Relaxed surfaces of Mn2MgZn (Fm-3m)

Miller indices refer to the conventional cell with roughly a = 6.3 Å. A slab's termination, or an adsorbate's site, needn't be the most stable one. Unless it was free, the lattice is the bulk crystal's, which may come from another functional.

A (100) slab (4 Mg, 8 Mn and 4 Zn atoms), relaxed in r2SCAN with the first 8 atoms held:
16
Lattice="4.4445 0 0 0 4.4445 0 0 0 25.3195" pbc="T T F"
Zn 0 0 10.303
Mg 2.222 2.222 10.303
Mn 2.222 0 11.874
Mn 0 2.222 11.874
Mg 0 0 13.445
Zn 2.222 2.222 13.445
Mn 2.222 0 15.017
Mn 0 2.222 15.017
Mg 0 0 6.927
Zn 2.222 2.222 7.287
Mn 2.222 0 8.724
Mn 0 2.222 8.723
Zn 0 0 16.631
Mg 2.222 2.222 16.621
Mn 2.222 0 18.256
Mn 0 2.222 18.255

A (110) slab (5 Mg, 10 Mn and 5 Zn atoms), relaxed in r2SCAN:
20
Lattice="4.4445 0 0 0 6.2855 0 0 0 23.209" pbc="T T F"
Mg 0 0 6.486
Zn 0 3.143 7.123
Mn 2.222 1.57 7.25
Mn 2.222 4.715 7.249
Mn 0 1.451 9.208
Mn 0 4.835 9.208
Zn 2.222 0 9.446
Mg 2.222 3.143 9.436
Mg 0 0 11.604
Mn 2.222 1.573 11.604
Zn 0 3.143 11.604
Mn 2.222 4.712 11.604
Zn 2.222 0 13.763
Mg 2.222 3.143 13.773
Mn 0 1.451 14.001
Mn 0 4.835 14.001
Mn 2.222 1.57 15.959
Mn 2.222 4.715 15.96
Zn 0 3.143 16.086
Mg 0 0 16.723

A (311) slab (12 Mg, 24 Mn and 12 Zn atoms), relaxed in r2SCAN with the first 18 atoms held:
48
Lattice="7.6981 0 0 2.566 8.5105 0 0 0 25.6908" pbc="T T F"
Mg 1.283 1.934 10.95
Mg 2.566 6.189 10.95
Mn 6.415 2.708 11.424
Mn 7.698 6.963 11.424
Zn 3.849 3.482 11.898
Zn 5.132 7.737 11.898
Mn 0 0 12.372
Mn 1.283 4.255 12.372
Mg 5.132 0.774 12.845
Mg 6.415 5.029 12.845
Mn 2.566 1.547 13.319
Mn 3.849 5.803 13.319
Zn 7.698 2.321 13.793
Zn 8.981 6.576 13.793
Mn 5.132 3.095 14.267
Mn 6.415 7.35 14.267
Mg 2.566 3.868 14.741
Mg 3.849 8.124 14.741
Mg 3.004 8.328 6.99
Mn 1.346 4.295 7.414
Mn 5.415 0.681 7.915
Zn 2.563 1.613 8.098
Zn 3.613 5.803 8.275
Mg 6.184 7.012 8.416
Mg 5.194 3.463 8.463
Mn 7.713 2.156 8.559
Mn 8.945 6.766 8.61
Mn 3.89 8.134 9.579
Mn 2.667 3.806 9.661
Zn 7.708 4.635 9.885
Zn 6.529 0.374 10.182
Mn 3.961 1.12 10.282
Mn 5.122 5.413 10.491
Mn 6.424 0.389 15.2
Mn 7.587 4.683 15.409
Zn 5.018 5.428 15.509
Zn 3.838 1.168 15.805
Mn 1.18 1.998 16.03
Mn 2.526 6.179 16.112
Mn 3.834 3.647 17.133
Mn 5.171 7.545 17.079
Mg 6.352 2.339 17.227
Mg 7.93 7.299 17.277
Zn 2.804 8.509 17.414
Zn 1.285 4.19 17.593
Mn 6.132 5.12 17.776
Mn 2.503 1.507 18.275
Mg 3.413 5.988 18.701

A (210) slab (16 Mg, 32 Mn and 16 Zn atoms, net moment 0.1 μB), relaxed in r2SCAN:
64
Lattice="6.2855 0 0 0 14.0547 0 0 0 25.5638" pbc="T T F"
Mg 6.274 0.229 6.994
Zn 3.152 13.809 7.368
Mg 3.144 2.527 7.646
Mg 0.005 9.547 7.847
Mn 1.424 11.946 7.987
Mn 4.864 11.94 7.991
Mn 1.731 4.959 8.085
Mn 4.554 4.957 8.086
Zn -0.001 2.809 8.42
Zn 3.141 9.821 8.504
Mn 1.592 7.624 9.112
Mn 4.694 7.625 9.108
Mn 1.594 0.765 9.233
Mn 4.693 0.767 9.246
Mg 3.142 12.609 10.046
Zn 0.003 12.783 10.071
Mg 0 5.565 10.162
Zn 3.145 5.742 10.19
Mn 1.803 3.431 10.325
Mn 4.488 3.43 10.338
Mn 1.38 10.5 10.493
Mn 4.907 10.501 10.487
Zn 6.284 8.342 11.247
Mg 3.146 8.475 11.198
Mg 0.008 1.557 11.307
Zn 3.138 1.376 11.368
Mn 1.547 13.428 12.119
Mn 4.74 13.435 12.11
Mn 1.581 6.403 12.247
Mn 4.705 6.399 12.251
Mg 3.137 4.179 12.721
Zn 0.003 4.201 12.797
Zn 3.145 11.259 12.767
Mg 6.28 11.282 12.843
Mn 1.562 9.061 13.313
Mn 4.724 9.057 13.317
Mn 4.69 2.032 13.445
Mn 1.597 2.025 13.454
Zn 6.281 0.03 14.196
Zn 3.141 7.119 14.317
Mg 3.151 13.903 14.256
Mg 0.003 6.985 14.365
Mn 1.764 4.959 15.076
Mn 4.523 4.96 15.071
Mn 1.346 12.031 15.226
Mn 4.946 12.029 15.238
Zn 0.002 9.718 15.374
Mg 3.143 9.895 15.402
Zn 3.145 2.677 15.493
Mg 6.284 2.851 15.517
Mn 1.55 0.638 16.318
Mn 4.737 0.641 16.33
Mn 1.552 7.835 16.456
Mn 4.735 7.836 16.451
Zn 6.283 5.639 17.06
Zn 3.142 12.651 17.143
Mn 1.411 10.503 17.478
Mn 4.874 10.501 17.479
Mn 1.721 3.52 17.573
Mn 4.567 3.514 17.576
Mg 3.147 5.913 17.717
Mg 0.001 12.933 17.918
Zn 0.009 1.651 18.196
Mg 3.131 1.176 18.57
